Relaxed surfaces of Mn4N3 (I4/mmm)

Miller indices refer to the conventional cell with roughly a = 4.0 Å, c = 8.0 Å. A slab's termination, or an adsorbate's site, needn't be the most stable one. Unless it was free, the lattice is the bulk crystal's, which may come from another functional.

A (100) slab (16 Mn and 12 N atoms, net moment 1.7 μB), relaxed in RPBE:
28
Lattice="4.1407 0 0 0 8.129 0 0 0 20.491" pbc="T T F"
N 0 0 7.149
Mn 2.07 0 7.057
Mn 0 1.968 7.129
N 2.07 2.082 7.094
N 2.07 6.047 7.094
Mn 0 6.161 7.129
Mn 2.07 4.065 7.254
Mn 0 0 9.216
N 0 2.032 9.249
Mn 2.07 2.074 9.192
N 0 6.097 9.249
Mn 2.07 6.055 9.192
Mn 0 4.065 9.251
N 2.07 4.065 9.278
N 0 0 11.213
Mn 2.07 0 11.24
N 2.07 2.033 11.242
N 2.07 6.096 11.242
Mn 0 1.99 11.299
Mn 2.07 4.065 11.275
Mn 0 6.139 11.299
Mn 0 0 13.237
N 2.07 4.065 13.342
N 0 1.982 13.397
Mn 2.07 2.096 13.362
Mn 0 4.065 13.434
Mn 2.07 6.033 13.362
N 0 6.147 13.397

A (100) slab with H added as an adsorbate (1 H, 32 Mn and 24 N atoms, net moment 2.9 μB), relaxed in RPBE with the first 28 atoms held:
57
Lattice="-8.2813 0 0 -4.1407 -8.129 0 0 0 20.491" pbc="T T F"
N -10.352 -6.047 5.844
N -6.211 -6.047 5.844
N -6.211 -2.082 5.844
N -2.07 -2.082 5.844
Mn -6.211 0 5.807
Mn -2.07 0 5.807
Mn -8.281 -6.161 5.879
Mn -4.141 -6.161 5.879
Mn -8.281 -1.968 5.879
Mn -4.141 -1.968 5.879
N -4.141 0 5.899
N 0 0 5.899
Mn -6.211 -4.065 6.004
Mn -2.07 -4.065 6.004
Mn -10.352 -6.055 7.942
Mn -6.211 -6.055 7.942
Mn -6.211 -2.074 7.942
Mn -2.07 -2.074 7.942
N -8.281 -6.097 7.999
N -4.141 -6.097 7.999
Mn -8.281 -4.065 8.001
N -6.211 -4.065 8.028
Mn -4.141 -4.065 8.001
N -2.07 -4.065 8.028
N -8.281 -2.032 7.999
N -4.141 -2.032 7.999
Mn -4.141 0 7.966
Mn 0 0 7.966
N -10.352 -6.092 9.988
Mn -8.278 -6.137 10.044
N -6.211 -6.094 9.993
Mn -4.144 -6.137 10.044
Mn -10.352 -4.068 10.024
Mn -6.211 -4.061 10.024
Mn -8.285 -1.992 10.044
N -6.211 -2.037 9.988
Mn -4.137 -1.992 10.044
N -2.07 -2.035 9.993
Mn -6.211 0 9.985
N -4.136 0 9.957
Mn -2.07 0 10.006
N -0.005 0 9.957
Mn -8.258 0 11.999
Mn -4.164 0 11.999
N -8.27 -6.135 12.144
N -4.152 -6.135 12.144
Mn -10.352 -6.039 12.106
Mn -6.211 -6.028 12.113
N -10.352 -4.074 12.098
N -6.211 -4.055 12.098
Mn -6.211 -2.09 12.106
Mn -2.07 -2.101 12.113
N -8.293 -1.994 12.144
N -4.129 -1.994 12.144
H -6.211 0 12.121
Mn -8.281 -4.065 12.183
Mn -4.141 -4.065 12.183

A (100) slab with OH added as an adsorbate (1 H, 32 Mn, 24 N and 1 O atoms, net moment 3.7 μB), relaxed in RPBE with the first 28 atoms held:
58
Lattice="-8.2813 0 0 -4.1407 -8.129 0 0 0 20.491" pbc="T T F"
N -10.352 -6.047 5.844
N -6.211 -6.047 5.844
N -6.211 -2.082 5.844
N -2.07 -2.082 5.844
Mn -6.211 0 5.807
Mn -2.07 0 5.807
Mn -8.281 -6.161 5.879
Mn -4.141 -6.161 5.879
Mn -8.281 -1.968 5.879
Mn -4.141 -1.968 5.879
N -4.141 0 5.899
N 0 0 5.899
Mn -6.211 -4.065 6.004
Mn -2.07 -4.065 6.004
Mn -10.352 -6.055 7.942
Mn -6.211 -6.055 7.942
Mn -6.211 -2.074 7.942
Mn -2.07 -2.074 7.942
N -8.281 -6.097 7.999
N -4.141 -6.097 7.999
Mn -8.281 -4.065 8.001
N -6.211 -4.065 8.028
Mn -4.141 -4.065 8.001
N -2.07 -4.065 8.028
N -8.281 -2.032 7.999
N -4.141 -2.032 7.999
Mn -4.141 0 7.966
Mn 0 0 7.966
N -4.152 -8.127 9.95
Mn -10.349 -8.123 9.984
N -8.305 -8.12 10.046
Mn -6.265 -8.125 10.001
N -10.355 -6.096 10.023
Mn -8.287 -6.11 10.038
N -6.206 -6.094 9.983
Mn -6.203 -4.06 10.012
Mn -2.077 -4.071 10.033
Mn -8.293 -1.985 10.045
N -6.218 -2.027 9.987
N -2.08 -2.031 9.999
Mn -4.124 -6.14 10.055
Mn -4.144 -1.985 10.058
N -8.225 -6.068 12.033
Mn -0.053 -0.004 11.95
Mn -8.469 -8.093 12.122
N -4.142 -6.153 12.149
Mn -6.198 -6.029 12.087
N -6.207 -4.064 12.084
N -2.081 -4.077 12.096
Mn -8.268 -4.039 12.15
Mn -6.223 -2.117 12.077
Mn -2.083 -2.109 12.125
N -4.158 -1.979 12.144
Mn -4.135 -4.068 12.181
N -8.293 -1.967 12.15
Mn -10.331 -6.068 12.276
O -9.564 -7.509 13.721
H -6.038 -0.025 14.109

A (100) slab (32 Mn and 24 N atoms, net moment 3.1 μB), relaxed in RPBE with the first 28 atoms held:
56
Lattice="-8.2813 0 0 -4.1407 -8.129 0 0 0 20.491" pbc="T T F"
N -10.352 -6.047 5.844
N -6.211 -6.047 5.844
N -6.211 -2.082 5.844
N -2.07 -2.082 5.844
Mn -6.211 0 5.807
Mn -2.07 0 5.807
Mn -8.281 -6.161 5.879
Mn -4.141 -6.161 5.879
Mn -8.281 -1.968 5.879
Mn -4.141 -1.968 5.879
N -4.141 0 5.899
N 0 0 5.899
Mn -6.211 -4.065 6.004
Mn -2.07 -4.065 6.004
Mn -10.352 -6.055 7.942
Mn -6.211 -6.055 7.942
Mn -6.211 -2.074 7.942
Mn -2.07 -2.074 7.942
N -8.281 -6.097 7.999
N -4.141 -6.097 7.999
Mn -8.281 -4.065 8.001
N -6.211 -4.065 8.028
Mn -4.141 -4.065 8.001
N -2.07 -4.065 8.028
N -8.281 -2.032 7.999
N -4.141 -2.032 7.999
Mn -4.141 0 7.966
Mn 0 0 7.966
Mn -10.355 -8.128 9.997
N -8.285 -8.128 9.964
N -10.352 -6.095 9.994
Mn -8.281 -6.138 10.049
N -6.211 -6.095 9.993
Mn -4.141 -6.139 10.049
Mn -6.211 -4.064 10.027
Mn -2.071 -4.064 10.026
Mn -8.282 -1.988 10.05
N -6.211 -2.032 9.993
Mn -4.141 -1.988 10.049
N -2.071 -2.032 9.993
Mn -2.073 0.001 9.998
N -0.003 0.001 9.964
Mn -8.287 -8.127 11.993
Mn -4.143 -8.127 11.994
N -8.283 -6.143 12.147
N -4.142 -6.144 12.148
Mn -10.353 -6.031 12.111
Mn -6.212 -6.031 12.112
N -6.212 -4.063 12.095
N -2.073 -4.064 12.095
Mn -6.213 -2.096 12.112
Mn -2.072 -2.097 12.112
N -8.283 -1.983 12.148
N -4.143 -1.981 12.149
Mn -8.282 -4.062 12.188
Mn -4.142 -4.063 12.189

A (100) slab with C added as an adsorbate (1 C, 32 Mn and 24 N atoms, net moment 4.1 μB), relaxed in RPBE with the first 28 atoms held:
57
Lattice="-8.2813 0 0 -4.1407 -8.129 0 0 0 20.491" pbc="T T F"
N -10.352 -6.047 5.844
N -6.211 -6.047 5.844
N -6.211 -2.082 5.844
N -2.07 -2.082 5.844
Mn -6.211 0 5.807
Mn -2.07 0 5.807
Mn -8.281 -6.161 5.879
Mn -4.141 -6.161 5.879
Mn -8.281 -1.968 5.879
Mn -4.141 -1.968 5.879
N -4.141 0 5.899
N 0 0 5.899
Mn -6.211 -4.065 6.004
Mn -2.07 -4.065 6.004
Mn -10.352 -6.055 7.942
Mn -6.211 -6.055 7.942
Mn -6.211 -2.074 7.942
Mn -2.07 -2.074 7.942
N -8.281 -6.097 7.999
N -4.141 -6.097 7.999
Mn -8.281 -4.065 8.001
N -6.211 -4.065 8.028
Mn -4.141 -4.065 8.001
N -2.07 -4.065 8.028
N -8.281 -2.032 7.999
N -4.141 -2.032 7.999
Mn -4.141 0 7.966
Mn 0 0 7.966
N -10.352 -6.095 9.993
Mn -8.281 -6.126 10.042
N -6.211 -6.085 9.99
Mn -4.141 -6.126 10.042
Mn -6.211 -4.068 10.027
Mn -2.07 -4.061 10.027
Mn -8.281 -2.003 10.042
N -6.211 -2.034 9.993
Mn -4.141 -2.003 10.042
N -2.07 -2.044 9.99
N -4.134 0 9.973
N -0.007 0 9.973
Mn -6.211 0 10.062
Mn -2.07 0 10.081
Mn -4.021 0 11.984
Mn -0.119 0 11.984
N -8.313 -6.115 12.119
N -4.109 -6.115 12.119
Mn -10.352 -6.02 12.112
N -6.211 -4.073 12.091
N -2.07 -4.056 12.091
Mn -6.211 -2.109 12.112
N -8.249 -2.014 12.119
N -4.173 -2.014 12.119
Mn -6.211 -6.093 12.167
Mn -8.281 -4.065 12.168
Mn -4.141 -4.065 12.168
Mn -2.07 -2.036 12.167
C -2.07 0 12.18

A (100) slab (20 Mn and 15 N atoms, net moment 2.7 μB), relaxed in r2SCAN:
35
Lattice="4.1708 0 0 0 8.1394 0 0 0 22.6215" pbc="T T F"
Mn 2.085 0 7.079
Mn 0 1.992 7.086
N 2.085 2.069 7.108
Mn 2.085 4.07 7.129
Mn 0 6.147 7.086
N 2.085 6.07 7.108
N 0 0 7.229
Mn 0 0 9.239
Mn 2.085 2.063 9.184
Mn 2.085 6.077 9.184
N 0 2.023 9.283
Mn 0 4.07 9.25
N 2.085 4.07 9.308
N 0 6.116 9.283
N 0 0 11.311
Mn 2.085 0 11.311
Mn 0 2.017 11.311
N 2.085 2.038 11.311
Mn 2.085 4.07 11.311
Mn 0 6.123 11.311
N 2.085 6.101 11.311
N 0 2.023 13.339
N 2.085 4.07 13.314
N 0 6.116 13.339
Mn 0 0 13.382
Mn 2.085 2.063 13.437
Mn 0 4.07 13.371
Mn 2.085 6.077 13.437
N 0 0 15.393
Mn 2.085 0 15.542
Mn 0 1.992 15.536
N 2.085 2.069 15.513
Mn 2.085 4.07 15.493
Mn 0 6.147 15.536
N 2.085 6.07 15.513

A (100) slab with H added as an adsorbate (1 H, 40 Mn and 30 N atoms, net moment 5.2 μB), relaxed in r2SCAN with the first 42 atoms held:
71
Lattice="-8.3415 0 0 -4.1708 -8.1394 0 0 0 22.6215" pbc="T T F"
Mn -8.342 -6.147 5.836
Mn -4.171 -6.147 5.836
Mn -8.342 -1.992 5.836
Mn -4.171 -1.992 5.836
Mn -6.256 0 5.829
Mn -2.085 0 5.829
N -10.427 -6.07 5.858
N -6.256 -6.07 5.858
Mn -6.256 -4.07 5.879
Mn -2.085 -4.07 5.879
N -6.256 -2.069 5.858
N -2.085 -2.069 5.858
N -4.171 0 5.979
N 0 0 5.979
Mn -10.427 -6.077 7.934
Mn -6.256 -6.077 7.934
Mn -6.256 -2.063 7.934
Mn -2.085 -2.063 7.934
N -8.342 -6.116 8.033
N -4.171 -6.116 8.033
Mn -8.342 -4.07 8
Mn -4.171 -4.07 8
N -8.342 -2.023 8.033
N -4.171 -2.023 8.033
Mn -4.171 0 7.989
Mn 0 0 7.989
N -6.256 -4.07 8.058
N -2.085 -4.07 8.058
N -10.427 -6.101 10.061
Mn -8.342 -6.123 10.061
N -6.256 -6.101 10.061
Mn -4.171 -6.123 10.061
Mn -6.256 -4.07 10.061
Mn -2.085 -4.07 10.061
Mn -8.342 -2.017 10.061
N -6.256 -2.038 10.061
Mn -4.171 -2.017 10.061
N -2.085 -2.038 10.061
Mn -6.256 0 10.061
N -4.171 0 10.061
Mn -2.085 0 10.061
N 0 0 10.061
Mn -4.17 -4.07 12
Mn -4.171 -8.134 12.14
N -8.341 -6.123 12.096
N -4.17 -6.114 12.094
N -10.417 -4.07 12.067
Mn -8.341 -4.07 12.131
N -6.265 -4.07 12.067
N -8.341 -2.016 12.096
N -4.17 -2.026 12.094
Mn -4.171 -0.005 12.14
Mn -10.424 -6.076 12.184
Mn -6.258 -6.076 12.184
Mn -6.258 -2.063 12.184
Mn -2.083 -2.063 12.184
N -4.171 -8.126 14.149
N -4.171 -0.014 14.149
Mn -6.252 -4.07 14.233
Mn -2.089 -4.07 14.232
Mn -8.341 -6.153 14.294
N -10.413 -6.078 14.268
N -6.269 -6.078 14.269
Mn -4.17 -6.134 14.291
N -6.269 -2.062 14.269
N -2.072 -2.062 14.268
Mn -8.341 -1.986 14.294
Mn -4.17 -2.005 14.291
Mn -6.257 0 14.298
Mn -2.086 0 14.298
H -4.17 -4.07 14.381

A (100) slab (40 Mn and 30 N atoms, net moment 4.8 μB), relaxed in r2SCAN with the first 42 atoms held:
70
Lattice="-8.3415 0 0 -4.1708 -8.1394 0 0 0 22.6215" pbc="T T F"
Mn -8.342 -6.147 5.836
Mn -4.171 -6.147 5.836
Mn -8.342 -1.992 5.836
Mn -4.171 -1.992 5.836
Mn -6.256 0 5.829
Mn -2.085 0 5.829
N -10.427 -6.07 5.858
N -6.256 -6.07 5.858
Mn -6.256 -4.07 5.879
Mn -2.085 -4.07 5.879
N -6.256 -2.069 5.858
N -2.085 -2.069 5.858
N -4.171 0 5.979
N 0 0 5.979
Mn -10.427 -6.077 7.934
Mn -6.256 -6.077 7.934
Mn -6.256 -2.063 7.934
Mn -2.085 -2.063 7.934
N -8.342 -6.116 8.033
N -4.171 -6.116 8.033
Mn -8.342 -4.07 8
Mn -4.171 -4.07 8
N -8.342 -2.023 8.033
N -4.171 -2.023 8.033
Mn -4.171 0 7.989
Mn 0 0 7.989
N -6.256 -4.07 8.058
N -2.085 -4.07 8.058
N -10.427 -6.101 10.061
Mn -8.342 -6.123 10.061
N -6.256 -6.101 10.061
Mn -4.171 -6.123 10.061
Mn -6.256 -4.07 10.061
Mn -2.085 -4.07 10.061
Mn -8.342 -2.017 10.061
N -6.256 -2.038 10.061
Mn -4.171 -2.017 10.061
N -2.085 -2.038 10.061
Mn -6.256 0 10.061
N -4.171 0 10.061
Mn -2.085 0 10.061
N 0 0 10.061
Mn -8.341 -8.138 12.145
N -8.341 -6.116 12.097
N -4.17 -6.118 12.097
N -10.425 -4.07 12.061
Mn -8.341 -4.07 12.13
N -6.257 -4.07 12.061
Mn -4.17 -4.07 12.132
N -8.341 -2.023 12.097
N -4.17 -2.021 12.097
Mn -8.341 -0.001 12.145
Mn -10.427 -6.073 12.189
Mn -6.255 -6.073 12.189
Mn -6.255 -2.067 12.189
Mn -2.085 -2.067 12.189
Mn -6.256 -4.07 14.249
Mn -2.085 -4.07 14.249
N -4.171 0 14.156
N -0.001 0 14.156
Mn -8.341 -6.152 14.29
Mn -4.17 -6.152 14.291
N -10.426 -6.068 14.267
N -6.256 -6.068 14.267
N -6.256 -2.072 14.267
N -2.085 -2.071 14.267
Mn -8.341 -1.987 14.29
Mn -4.17 -1.987 14.291
Mn -6.257 0 14.309
Mn -2.086 0 14.309

A (001) slab (12 Mn and 9 N atoms, net moment 0.8 μB), relaxed in r2SCAN with the first 7 atoms held:
21
Lattice="4.1708 0 0 0 4.1708 0 0 0 24.4709" pbc="T T F"
Mn 2.085 0 11.21
Mn 0 2.085 11.21
N 2.085 2.085 11.21
N 2.085 0 13.245
N 0 2.085 13.245
Mn 2.085 2.085 13.228
Mn 0 0 13.261
N 0 0 6.964
Mn 2.085 0 7.105
Mn 0 2.085 7.105
Mn 0 0 9.034
N 2.085 0 9.183
N 0 2.085 9.183
Mn 2.085 2.085 9.197
N 0 0 15.267
Mn 2.085 0 15.279
Mn 0 2.085 15.279
Mn 0 0 17.347
N 2.085 0 17.285
N 0 2.085 17.285
Mn 2.085 2.085 17.289

A (105) slab (28 Mn and 21 N atoms, net moment 0.3 μB), relaxed in r2SCAN with the first 18 atoms held:
49
Lattice="4.1708 0 0 -2.0854 11.193 0 0 0 24.5162" pbc="T T F"
Mn 0 9.996 10.568
N 2.085 9.99 10.552
Mn 0 3.422 10.931
N 2.085 3.422 10.931
N 0 8.048 11.31
Mn 2.085 8.042 11.295
Mn 2.085 1.48 11.689
Mn 0 6.111 12.084
N 2.085 6.105 12.069
N 0 10.73 12.448
Mn 2.085 10.73 12.448
N 0 4.162 12.827
Mn 2.085 4.156 12.811
Mn 0 8.787 13.206
Mn 0 2.226 13.6
N 2.085 2.22 13.585
N 0 6.845 13.964
Mn 2.085 6.845 13.964
Mn 0 1.83 7.2
Mn 2.085 6.433 7.543
N 0 6.348 7.61
N 2.085 11.071 7.768
Mn 0 11.124 7.903
Mn 0 4.552 8.219
N 2.085 4.535 8.342
Mn 2.085 9.252 8.66
N 0 2.68 9.013
Mn 2.085 2.677 9.03
Mn 0 7.316 9.318
N 2.085 7.355 9.359
Mn 0 0.671 9.693
N 2.085 0.761 9.804
Mn 2.085 5.333 10.176
N 0 0.237 14.306
Mn 2.085 0.257 14.321
Mn 0 4.95 14.705
N 0 9.503 15.15
Mn 2.085 9.576 15.341
N 0 2.965 15.496
Mn 2.085 2.981 15.543
N 2.085 7.575 15.814
Mn 0 7.594 15.866
Mn 0 1.044 16.169
N 0 5.744 16.549
Mn 2.085 5.701 16.575
Mn 0 10.39 17.039
N 2.085 10.565 17.089
Mn 0 3.831 17.34
N 2.085 3.914 17.264
